Relaxed surfaces of ThY2GeSi4 (Amm2)

Miller indices refer to the conventional cell with roughly a = 4.2 Å, b = 11.7 Å, c = 6.7 Å. A slab's termination, or an adsorbate's site, needn't be the most stable one. Unless it was free, the lattice is the bulk crystal's, which may come from another functional.

A (011) slab (2 Ge, 8 Si, 2 Th and 4 Y atoms), relaxed in RPBE with the first 10 atoms held:
16
Lattice="4.2642 0 0 0 6.8357 0 0 0 26.0172" pbc="T T F"
Si 2.132 5.823 6.557
Y 0 0.976 6.804
Si 2.132 2.423 8.316
Th 0 4.67 8.574
Si 2.132 0.045 8.657
Y 0 1.291 10.395
Si 2.132 3.489 10.521
Ge 2.132 6.059 11.094
Si 2.132 1.985 12.423
Y 0 4.395 12.509
Si 2.132 5.76 14.234
Si 2.132 3.365 14.428
Th 0 1.093 14.516
Y 0 4.536 16.224
Si 2.132 6.602 16.522
Ge 2.132 2.283 16.68

A (011) slab with N added as an adsorbate (4 Ge, 1 N, 16 Si, 4 Th and 8 Y atoms), relaxed in RPBE with the first 22 atoms held:
33
Lattice="4.2642 6.8357 0 -4.2642 6.8357 0 0 0 26.0172" pbc="T T F"
Ge -2.132 9.121 6.852
Ge 2.132 9.121 6.852
Si -2.132 6.6 7.058
Si 2.132 6.6 7.058
Y 0 4.544 7.314
Y 0 11.379 7.314
Th 0 1.101 9.017
Th 0 7.936 9.017
Si -2.132 10.216 9.101
Si 2.132 10.216 9.101
Si -2.132 5.778 9.371
Si 2.132 5.778 9.371
Y 0 4.395 11.008
Y 0 11.231 11.008
Si -2.132 8.82 11.094
Si 2.132 8.82 11.094
Ge -2.132 6.059 12.423
Ge 2.132 6.059 12.423
Si -2.132 3.489 12.996
Si 2.132 3.489 12.996
Y 0 1.291 13.122
Y 0 8.127 13.122
Si 2.132 6.783 14.81
Si -2.133 6.903 14.915
Th -0.022 4.651 15.005
Th 0.022 11.488 15.002
Si 2.132 9.206 15.114
Si -2.131 9.278 15.211
Y -0.184 0.955 16.895
Y 0.181 7.791 16.89
Si 2.132 5.7 17.044
Si -2.135 5.843 17.014
N 2.128 7.292 17.836

A (001) slab (3 Ge, 12 Si, 3 Th and 6 Y atoms), relaxed in RPBE with the first 8 atoms held:
24
Lattice="4.2642 0 0 0 11.8956 0 0 0 24.8141" pbc="T T F"
Si 2.132 4.2 11.179
Si 2.132 7.696 11.179
Ge 2.132 0 12.031
Y 0 2.145 12.442
Y 0 9.751 12.442
Th 0 5.948 12.537
Si 2.132 3.994 13.635
Si 2.132 7.901 13.635
Si 2.132 2.011 7.924
Si 2.132 9.884 7.924
Th 0 0 9
Y 0 3.766 9.087
Y 0 8.13 9.087
Ge 2.132 5.948 9.312
Si 2.132 1.926 10.262
Si 2.132 9.97 10.262
Si 2.132 1.679 14.575
Si 2.132 10.217 14.575
Ge 2.132 5.948 15.218
Y 0 3.714 15.746
Y 0 8.181 15.746
Th 0 0 16.115
Si 2.132 2.082 16.932
Si 2.132 9.813 16.932

A (001) slab (3 Ge, 12 Si, 3 Th and 6 Y atoms), relaxed in RPBE with the first 14 atoms held:
24
Lattice="4.2642 0 0 0 11.8956 0 0 0 24.8141" pbc="T T F"
Si 2.132 2.011 6.674
Si 2.132 9.884 6.674
Th 0 0 7.75
Y 0 3.766 7.837
Y 0 8.13 7.837
Ge 2.132 5.948 8.062
Si 2.132 1.926 9.012
Si 2.132 9.97 9.012
Si 2.132 4.2 9.929
Si 2.132 7.696 9.929
Ge 2.132 0 10.781
Y 0 2.145 11.192
Y 0 9.751 11.192
Th 0 5.948 11.287
Si 2.132 3.902 12.377
Si 2.132 7.994 12.377
Si 2.132 1.603 13.336
Si 2.132 10.292 13.336
Ge 2.132 5.948 13.872
Y 0 3.709 14.484
Y 0 8.186 14.484
Th 0 0 14.921
Si 2.132 2.095 15.683
Si 2.132 9.8 15.683

A (001) slab (3 Ge, 12 Si, 3 Th and 6 Y atoms), relaxed in RPBE with the first 14 atoms held:
24
Lattice="4.2642 0 0 0 11.8956 0 0 0 24.8141" pbc="T T F"
Si 2.132 2.082 6.632
Si 2.132 9.813 6.632
Th 0 0 7.449
Y 0 3.714 7.818
Y 0 8.181 7.818
Ge 2.132 5.948 8.346
Si 2.132 1.679 8.989
Si 2.132 10.217 8.989
Si 2.132 3.994 9.929
Si 2.132 7.901 9.929
Th 0 5.948 11.027
Y 0 2.145 11.122
Y 0 9.751 11.122
Ge 2.132 0 11.533
Si 2.132 4.018 12.301
Si 2.132 7.878 12.301
Si 2.132 1.845 13.334
Si 2.132 10.051 13.334
Ge 2.132 5.948 13.924
Y 0 3.76 14.421
Y 0 8.136 14.421
Th 0 0 14.645
Si 2.132 2.056 15.662
Si 2.132 9.84 15.662

A (001) slab with N added as an adsorbate (6 Ge, 1 N, 24 Si, 6 Th and 12 Y atoms), relaxed in RPBE with the first 28 atoms held:
49
Lattice="8.5284 0 0 0 11.8956 0 0 0 24.8141" pbc="T T F"
Si 2.132 2.082 6.632
Si 6.396 2.082 6.632
Si 2.132 9.813 6.632
Si 6.396 9.813 6.632
Th 0 0 7.449
Th 4.264 0 7.449
Y 0 3.714 7.818
Y 4.264 3.714 7.818
Y 0 8.181 7.818
Y 4.264 8.181 7.818
Ge 2.132 5.948 8.346
Ge 6.396 5.948 8.346
Si 2.132 1.679 8.989
Si 6.396 1.679 8.989
Si 2.132 10.217 8.989
Si 6.396 10.217 8.989
Si 2.132 3.994 9.929
Si 6.396 3.994 9.929
Si 2.132 7.901 9.929
Si 6.396 7.901 9.929
Th 0 5.948 11.027
Th 4.264 5.948 11.027
Y 0 2.145 11.122
Y 4.264 2.145 11.122
Y 0 9.751 11.122
Y 4.264 9.751 11.122
Ge 2.132 0 11.533
Ge 6.396 0 11.533
Si 2.132 4.04 12.299
Si 2.132 7.856 12.299
Si 6.397 4.091 12.361
Si 6.397 7.805 12.361
Si 2.132 1.879 13.319
Si 6.397 1.907 13.309
Si 2.132 10.017 13.319
Si 6.397 9.989 13.309
Ge 2.135 5.948 13.973
Ge 6.399 5.948 14.187
Y 4.27 3.734 14.438
Y 8.525 3.734 14.438
Y 4.27 8.161 14.438
Y 8.525 8.161 14.438
Th 0.015 0 14.562
Th 4.25 0 14.562
Si 2.133 2.026 15.652
Si 2.133 9.869 15.652
Si 6.397 1.831 15.773
Si 6.397 10.065 15.773
N 6.397 0 15.853

A (001) slab with N added as an adsorbate (6 Ge, 1 N, 24 Si, 6 Th and 12 Y atoms), relaxed in RPBE with the first 28 atoms held:
49
Lattice="8.5284 0 0 0 11.8956 0 0 0 24.8141" pbc="T T F"
Si 2.132 2.011 6.674
Si 6.396 2.011 6.674
Si 2.132 9.884 6.674
Si 6.396 9.884 6.674
Th 0 0 7.75
Th 4.264 0 7.75
Y 0 3.766 7.837
Y 4.264 3.766 7.837
Y 0 8.13 7.837
Y 4.264 8.13 7.837
Ge 2.132 5.948 8.062
Ge 6.396 5.948 8.062
Si 2.132 1.926 9.012
Si 6.396 1.926 9.012
Si 2.132 9.97 9.012
Si 6.396 9.97 9.012
Si 2.132 4.2 9.929
Si 6.396 4.2 9.929
Si 2.132 7.696 9.929
Si 6.396 7.696 9.929
Ge 2.132 0 10.781
Ge 6.396 0 10.781
Y 0 2.145 11.192
Y 4.264 2.145 11.192
Y 0 9.751 11.192
Y 4.264 9.751 11.192
Th 0 5.948 11.287
Th 4.264 5.948 11.287
Si 2.132 3.944 12.381
Si 6.396 3.948 12.449
Si 6.396 7.948 12.449
Si 2.132 7.951 12.381
Si 2.132 1.716 13.328
Si 6.396 1.707 13.319
Si 2.132 10.18 13.328
Si 6.396 10.189 13.319
Ge 2.132 5.948 13.943
Ge 6.396 5.948 14.026
Y 4.276 3.67 14.51
Y 8.516 3.67 14.51
Y 4.276 8.225 14.51
Y 8.516 8.225 14.51
Th 0.045 0 14.818
Th 4.22 0 14.818
Si 2.132 2.071 15.7
Si 2.132 9.825 15.7
Si 6.396 1.84 15.815
Si 6.396 10.055 15.815
N 6.396 0 16.026

A (001) slab with N added as an adsorbate (6 Ge, 1 N, 24 Si, 6 Th and 12 Y atoms), relaxed in RPBE with the first 28 atoms held:
49
Lattice="8.5284 0 0 0 11.8956 0 0 0 24.8141" pbc="T T F"
Si 2.132 2.011 6.674
Si 6.396 2.011 6.674
Si 2.132 9.884 6.674
Si 6.396 9.884 6.674
Th 0 0 7.75
Th 4.264 0 7.75
Y 0 3.766 7.837
Y 4.264 3.766 7.837
Y 0 8.13 7.837
Y 4.264 8.13 7.837
Ge 2.132 5.948 8.062
Ge 6.396 5.948 8.062
Si 2.132 1.926 9.012
Si 6.396 1.926 9.012
Si 2.132 9.97 9.012
Si 6.396 9.97 9.012
Si 2.132 4.2 9.929
Si 6.396 4.2 9.929
Si 2.132 7.696 9.929
Si 6.396 7.696 9.929
Ge 2.132 0 10.781
Ge 6.396 0 10.781
Y 0 2.145 11.192
Y 4.264 2.145 11.192
Y 0 9.751 11.192
Y 4.264 9.751 11.192
Th 0 5.948 11.287
Th 4.264 5.948 11.287
Si 6.396 3.835 12.363
Si 2.132 3.931 12.394
Si 2.132 7.969 12.39
Si 6.396 8.041 12.353
Si 6.396 1.492 13.407
Si 2.132 1.74 13.361
Si 2.132 10.203 13.398
Si 6.396 10.357 13.387
Ge 6.396 5.925 13.798
Ge 2.132 5.936 13.928
Y 4.295 3.727 14.463
Y 8.498 3.727 14.463
Y 4.347 8.143 14.474
Y 8.446 8.143 14.474
Th 0.164 0.01 15.148
Th 4.1 0.01 15.148
Si 6.396 2.081 15.725
Si 2.132 9.411 15.671
Si 6.396 9.822 15.716
Si 2.132 2.284 15.798
N 2.132 0.539 16.202
